Relaxed structures: P-4m2 Si3Ge(110) [diamond structure (100)] on R-3c Ba3W2O9(11-23)

4 cells of Si3Ge(110) on 1 of Ba3W2O9(11-23), with [1-1-1] along [01-1-1]; the film is strained by +4.1% and −4.4% in the plane and +0.2% along its normal. The learned potential PET-MAD placed the film on the substrate, for up to three pairs of terminations. DFT then relaxed up to 6 Å on each side of the interface, with the rest of the substrate held and the rest of the film rigid, and the same atoms of each slab alone.

The interface (Ba36Ge36H16O108Si108W24), relaxed in r2SCAN+rVV10:
328
Lattice="7.4355 0 0 -0.5753 16.0933 0 0 0 61.44" pbc="T T F"
O 3.877 14.626 6.727
O 1.088 14.012 7.598
W 2.544 15.011 7.828
O 2.795 0.661 7.943
O 3.672 3.433 8.007
O 4.86 6.156 8.202
Ba 5.936 13.717 8.267
O -0.318 11.528 8.427
O 4.727 10.418 8.824
Ba 1.237 2.838 9.137
W 4.267 4.713 9.08
O 7.195 0.211 9.208
O 0.395 9.067 9.152
O 2.369 5.433 9.311
Ba 3.358 8.235 9.39
O 3.258 14.51 9.401
W 6.401 10.197 9.546
O 5.875 3.955 9.595
Ba 1.838 12.053 9.758
Ba 4.689 1.318 9.895
Ba 7 6.663 9.931
O 5.688 8.723 10.606
O 3.372 3.56 10.73
O 0.39 14.213 10.733
O 2.017 0.727 10.845
O 4.351 5.903 10.857
W -0.159 15.944 10.858
O 6.909 11.175 11.001
O 0.88 4.427 11.367
W 2.47 5.317 11.377
O 1.944 7.062 11.446
O 6.988 1.618 11.543
O 2.905 9.931 11.472
O 5.44 15.367 11.513
O 4.106 12.485 11.55
Ba 5.589 3.981 12.5
O 4.508 1.24 12.595
W 3.611 11.142 12.639
O 6.708 6.639 12.682
Ba 0.4 9.363 12.662
O 1.713 11.994 12.748
Ba 2.697 14.683 12.662
Ba 6.447 13.122 12.994
O 0.011 15.846 12.96
W 6.114 0.565 13.115
Ba 1.824 2.372 13.143
O 3.057 5.018 13.067
Ba 4.181 7.733 13.188
O 5.177 10.406 13.166
O 6.742 1.835 14.242
O 2.722 10.131 14.23
O 3.723 12.479 14.23
O 5.044 15.319 14.232
O 0.4 4.629 14.341
O 1.504 7.246 14.331
W -0.087 6.376 14.355
O 0.222 11.036 14.839
W 1.813 11.905 14.815
O 1.326 13.652 14.829
O 2.994 0.354 14.928
O 4.117 2.962 14.938
O 5.439 5.803 14.94
O 6.44 8.151 14.94
Ba 2.722 5.148 16.015
O 3.939 7.838 15.984
Ba 4.986 10.553 15.982
Ba -0.118 15.929 16.015
W 3.63 1.622 16.058
O 1.721 2.436 16.145
O 6.137 13.223 16.083
O 0.005 6.337 16.43
W 5.531 7.151 16.518
O 2.449 11.643 16.493
O 5.222 0.935 16.592
Ba 6.439 3.625 16.561
Ba 1.269 8.937 16.561
Ba 3.6 14.313 16.594
O 2.722 0.622 17.637
O 3.723 2.97 17.637
O 5.044 5.811 17.638
O 6.167 8.419 17.648
O -0.176 11.214 17.747
O 0.929 13.831 17.737
W 6.773 12.961 17.761
O 0.222 1.527 18.245
W 1.813 2.397 18.221
O 1.326 4.144 18.235
O 2.419 6.938 18.334
O 3.542 9.547 18.344
O 4.863 12.387 18.346
O 5.864 14.736 18.346
Ba 4.986 1.044 19.388
Ba -0.118 6.42 19.421
Ba 2.147 11.733 19.421
O 3.364 14.422 19.39
O 6.137 3.715 19.489
W 3.055 8.206 19.464
O 1.145 9.021 19.552
O 6.865 12.921 19.837
O 2.449 2.134 19.899
W 4.956 13.736 19.924
Ba 3.6 4.805 20
O 4.647 7.519 19.998
Ba 5.864 10.209 19.967
Ba 0.693 15.522 19.967
O 2.147 7.206 21.043
O 3.148 9.555 21.043
O 4.469 12.395 21.044
O 0.929 4.322 21.143
O 5.592 15.004 21.054
O 7.26 1.705 21.153
W 6.773 3.452 21.167
W 1.238 8.981 21.627
O 0.751 10.728 21.641
O 3.542 0.038 21.75
O 7.082 8.111 21.651
O 1.844 13.523 21.74
O 4.863 2.879 21.752
O 5.864 5.227 21.752
O 3.336 4.866 22.839
Ba 4.417 7.614 22.836
Ba 6.771 13.041 22.832
Ba 2.15 2.188 22.872
W 2.515 14.781 22.865
O 0.571 15.557 22.939
O 5.366 10.172 23.127
O 6.872 3.426 23.248
O 1.884 8.746 23.305
Ba 5.883 0.703 23.371
W 4.947 4.214 23.354
Ba 0.663 5.983 23.378
Ba 2.981 11.43 23.372
O 4.124 14.109 23.366
O 3.149 0.074 24.366
O 0.36 10.933 24.413
O 1.667 13.765 24.431
O 4.5 2.885 24.488
O 5.56 5.509 24.457
O 6.733 8.295 24.684
W 6.29 10.043 24.703
O 0.662 1.161 24.997
W 0.707 15.559 25.018
O 2.741 6.589 25.145
O 6.597 14.597 25.062
O 5.089 11.716 25.19
O 1.765 3.87 25.658
O 4.225 9.217 25.701
Ba 4.001 14.306 26.162
Ba 6.662 3.505 26.33
Ba 1.505 8.74 26.337
W 2.301 5.434 26.442
O 5.323 0.667 26.584
O 0.448 5.936 26.553
O 6.454 10.172 26.626
O 2.653 11.242 26.564
O 1.463 15.342 26.627
W 4.385 10.789 26.765
O 3.939 4.76 26.939
Ba 3.054 1.931 27.099
Ba 5.372 7.094 27.121
Ba 0.256 12.754 27.1
O 0.507 1.527 27.79
O 4.996 12.408 27.751
O 6.312 14.92 27.804
W 6.507 0.533 28.016
O 2.475 6.669 27.984
O 4.548 10.167 28.527
O 5.324 2.144 28.619
Si 4.998 11.689 29.313
Si 2.06 7.282 29.521
Si 2.039 14.294 29.501
Si 5.234 3.372 29.754
Ge 6.911 7.85 30.01
Ge 2.882 3.852 30.065
Si -0.017 3.997 30.154
Si -0.305 11.865 30.306
Ge 2.769 11.969 30.279
Si 4.019 8.035 30.403
Si 3.449 15.915 30.481
Ge 5.887 16.023 30.551
Si 3.109 5.885 31.5
Si 6.978 5.908 31.529
Si 6.848 9.839 31.541
Si 6.643 13.89 31.521
Si 3.37 1.909 31.561
Si 6.996 2.045 31.609
Si 3.129 9.883 31.654
Si 2.836 13.944 31.8
Ge 5.055 5.904 32.933
Ge 1.476 1.855 33.006
Si 1.334 5.914 33.015
Si 5.004 9.964 33.016
Si 5.178 1.948 33.064
Ge 1.226 9.863 33.055
Ge 4.852 13.902 33.085
Si 0.938 13.975 33.1
Si 1.393 3.911 34.331
Si 4.957 7.929 34.31
Si 1.09 11.932 34.344
Si 4.678 16 34.337
Si 5.119 3.924 34.356
Si 1.281 7.861 34.371
Si 4.862 11.889 34.379
Si 0.97 15.961 34.37
Ge 3.261 3.895 35.796
Si 6.978 3.894 35.771
Si 3.117 7.917 35.771
Ge 6.835 7.918 35.796
Ge 2.973 11.942 35.796
Si 6.69 11.941 35.771
Si 2.829 15.964 35.771
Ge 6.547 15.965 35.796
Si 3.348 1.846 37.095
Si 7.035 1.918 37.096
Si 3.174 5.942 37.096
Si 6.922 5.869 37.095
Si 3.061 9.893 37.095
Si 6.747 9.965 37.096
Si 6.635 13.916 37.095
Si 2.886 13.988 37.096
Ge 1.474 1.883 38.537
Si 5.191 1.882 38.511
Si 1.33 5.906 38.511
Ge 5.048 5.907 38.537
Ge 1.186 9.93 38.537
Si 4.904 9.929 38.511
Si 1.042 13.952 38.511
Ge 4.76 13.953 38.537
Si 1.387 3.93 39.837
Si 5.135 3.857 39.836
Si 1.274 7.881 39.836
Si 4.961 7.953 39.837
Si 4.848 11.904 39.836
Si 1.099 11.976 39.837
Si 0.986 15.928 39.836
Si 4.673 16 39.837
Ge 3.261 3.895 41.277
Si 6.978 3.894 41.252
Si 3.117 7.917 41.252
Ge 6.835 7.918 41.277
Ge 2.973 11.942 41.277
Si 6.69 11.941 41.252
Si 2.829 15.964 41.252
Ge 6.547 15.965 41.277
Si 3.348 1.846 42.576
Si 7.035 1.918 42.577
Si 3.174 5.942 42.577
Si 6.922 5.869 42.576
Si 3.061 9.893 42.576
Si 6.747 9.965 42.577
Si 6.635 13.916 42.576
Si 2.886 13.988 42.577
Ge 1.474 1.883 44.018
Si 5.191 1.882 43.992
Si 1.33 5.906 43.992
Ge 5.048 5.907 44.018
Ge 1.186 9.93 44.018
Si 4.904 9.929 43.992
Si 1.042 13.952 43.992
Ge 4.76 13.953 44.018
Si 1.387 3.93 45.318
Si 5.135 3.857 45.317
Si 1.274 7.881 45.317
Si 4.961 7.953 45.318
Si 4.848 11.904 45.317
Si 1.099 11.976 45.318
Si 0.986 15.928 45.317
Si 4.673 16 45.318
Si 6.978 3.894 46.733
Si 3.117 7.917 46.733
Si 6.69 11.941 46.733
Si 2.829 15.964 46.733
Ge 3.261 3.895 46.758
Ge 6.835 7.918 46.758
Ge 2.973 11.942 46.758
Ge 6.547 15.965 46.758
Si 3.345 1.851 48.048
Si 6.919 5.875 48.048
Si 3.058 9.898 48.048
Si 6.631 13.921 48.048
Si 7.034 1.912 48.064
Si 3.173 5.936 48.064
Si 6.747 9.959 48.064
Si 2.885 13.982 48.064
Ge 1.484 1.874 49.497
Si 5.178 1.88 49.47
Si 1.316 5.903 49.47
Ge 5.058 5.897 49.497
Ge 1.196 9.92 49.497
Si 4.89 9.927 49.47
Ge 4.77 13.944 49.497
Si 1.028 13.95 49.47
Si 1.395 3.922 50.785
Si 5.121 3.853 50.808
Si 1.26 7.876 50.808
Si 4.969 7.945 50.785
Si 4.834 11.899 50.808
Si 1.108 11.968 50.785
Si 0.972 15.923 50.808
Si 4.682 15.992 50.785
Si 6.987 3.802 52.175
Ge 3.25 3.999 52.223
Si 3.126 7.825 52.175
Ge 6.824 8.022 52.223
Si 6.7 11.849 52.175
Ge 2.962 12.046 52.223
Si 2.838 15.872 52.175
Ge 6.536 16.069 52.223
H 3.402 0.959 53.083
H 6.976 4.982 53.083
H 3.114 9.005 53.083
H 6.688 13.029 53.083
H 3.199 2.82 53.195
H 6.773 6.843 53.195
H 2.911 10.866 53.195
H 6.485 14.89 53.195
Si 7.073 1.925 53.545
Si 3.212 5.949 53.545
Si 6.786 9.972 53.545
Si 2.924 13.995 53.545
H 5.872 1.866 54.422
H 0.845 1.971 54.415
H 2.01 5.889 54.422
H 4.419 5.995 54.415
H 5.584 9.912 54.422
H 0.557 10.018 54.415
H 1.722 13.936 54.422
H 4.131 14.041 54.415

The strained slab of P-4m2 Si3Ge(110) [diamond structure (100)] alone (Ge36H16Si108), relaxed in r2SCAN+rVV10:
160
Lattice="7.4355 0 0 -0.5753 16.0933 0 0 0 38.4" pbc="T T F"
Si 5.318 0.609 6.758
Si 5.164 2.931 6.774
Si 5.03 8.655 6.762
Si 4.869 10.979 6.774
Ge 2.889 3.719 7.36
Ge -0.138 7.862 7.36
Ge 2.596 11.766 7.356
Ge -0.426 15.906 7.362
Si 7.234 3.708 7.536
Si 2.969 7.872 7.541
Si 6.939 11.754 7.535
Si 2.684 15.921 7.546
Si 3.168 5.787 8.708
Si 7.019 5.792 8.706
Si 2.879 13.833 8.707
Si 6.73 13.836 8.707
Si 7.093 1.747 8.872
Si 3.378 1.791 8.876
Si 3.096 9.837 8.87
Si 6.809 9.794 8.873
Ge 5.094 5.79 10.14
Ge 4.805 13.836 10.14
Si 1.375 5.791 10.218
Si 1.086 13.838 10.218
Ge 1.517 1.768 10.346
Si 5.237 1.766 10.285
Ge 1.235 9.815 10.343
Si 4.951 9.813 10.283
Si 5.18 3.779 11.544
Si 5.006 7.802 11.544
Si 4.892 11.825 11.544
Si 4.718 15.848 11.544
Si 1.428 3.824 11.572
Si 1.322 7.76 11.571
Si 1.141 11.869 11.572
Si 1.034 15.806 11.572
Ge 3.306 3.779 13.004
Si 7.023 3.777 12.978
Si 3.162 7.801 12.978
Ge 6.88 7.802 13.004
Ge 3.018 11.825 13.004
Si 6.736 11.824 12.978
Si 2.874 15.847 12.978
Ge 6.592 15.848 13.004
Si 3.394 1.729 14.303
Si 7.08 1.802 14.304
Si 3.219 5.825 14.304
Si 6.967 5.753 14.303
Si 3.106 9.776 14.303
Si 6.793 9.848 14.304
Si 6.68 13.799 14.303
Si 2.931 13.872 14.304
Ge 1.519 1.767 15.744
Si 5.236 1.766 15.719
Si 1.375 5.789 15.719
Ge 5.093 5.79 15.744
Ge 1.231 9.813 15.744
Si 4.949 9.812 15.719
Si 1.087 13.836 15.719
Ge 4.805 13.837 15.744
Si 5.18 3.741 17.043
Si 1.432 3.813 17.044
Si 1.319 7.764 17.043
Si 5.006 7.837 17.044
Si 4.893 11.788 17.043
Si 1.144 11.86 17.044
Si 1.031 15.811 17.043
Si 4.718 15.883 17.044
Ge 3.306 3.779 18.485
Si 7.023 3.777 18.459
Si 3.162 7.801 18.459
Ge 6.88 7.802 18.485
Ge 3.018 11.825 18.485
Si 6.736 11.824 18.459
Si 2.874 15.847 18.459
Ge 6.592 15.848 18.485
Si 3.394 1.729 19.784
Si 7.08 1.802 19.785
Si 3.219 5.825 19.785
Si 6.967 5.753 19.784
Si 3.106 9.776 19.784
Si 6.793 9.848 19.785
Si 6.68 13.799 19.784
Si 2.931 13.872 19.785
Ge 1.519 1.767 21.225
Si 5.236 1.766 21.2
Si 1.375 5.789 21.2
Ge 5.093 5.79 21.225
Ge 1.231 9.813 21.225
Si 4.949 9.812 21.2
Si 1.087 13.836 21.2
Ge 4.805 13.837 21.225
Si 5.18 3.741 22.524
Si 1.432 3.813 22.526
Si 1.319 7.764 22.524
Si 5.006 7.837 22.526
Si 4.893 11.788 22.524
Si 1.144 11.86 22.526
Si 1.031 15.811 22.524
Si 4.718 15.883 22.526
Si 7.023 3.777 23.94
Si 3.162 7.801 23.94
Si 6.736 11.824 23.94
Si 2.874 15.847 23.94
Ge 3.306 3.779 23.966
Ge 6.88 7.802 23.966
Ge 3.018 11.825 23.966
Ge 6.592 15.848 23.966
Si 3.39 1.735 25.256
Si 7.079 1.796 25.272
Si 3.218 5.819 25.272
Si 6.964 5.758 25.256
Si 3.103 9.781 25.256
Si 6.792 9.842 25.272
Si 6.677 13.805 25.256
Si 2.93 13.866 25.272
Ge 1.529 1.757 26.704
Si 5.223 1.764 26.678
Si 1.361 5.787 26.678
Ge 5.103 5.781 26.704
Ge 1.242 9.804 26.704
Si 4.935 9.81 26.678
Si 1.074 13.834 26.678
Ge 4.816 13.827 26.704
Si 5.167 3.736 28.016
Si 1.441 3.805 27.993
Si 1.305 7.76 28.016
Si 5.015 7.828 27.993
Si 4.879 11.783 28.016
Si 1.153 11.852 27.993
Si 1.017 15.806 28.016
Si 4.727 15.875 27.993
Si 7.032 3.686 29.383
Ge 3.295 3.882 29.431
Si 3.171 7.709 29.383
Ge 6.869 7.906 29.431
Si 6.745 11.732 29.383
Ge 3.007 11.929 29.431
Si 2.883 15.756 29.383
Ge 6.581 15.953 29.431
H 3.447 0.842 30.29
H 7.021 4.866 30.29
H 3.159 8.889 30.29
H 6.733 12.912 30.29
H 3.244 2.703 30.403
H 6.818 6.726 30.403
H 2.957 10.75 30.403
H 6.531 14.773 30.403
Si 7.118 1.809 30.753
Si 3.257 5.832 30.753
Si 6.831 9.855 30.753
Si 2.969 13.879 30.753
H 5.917 1.749 31.63
H 0.89 1.855 31.623
H 2.055 5.772 31.63
H 4.464 5.878 31.623
H 5.629 9.796 31.63
H 0.603 9.902 31.623
H 1.768 13.819 31.63
H 4.177 13.925 31.623
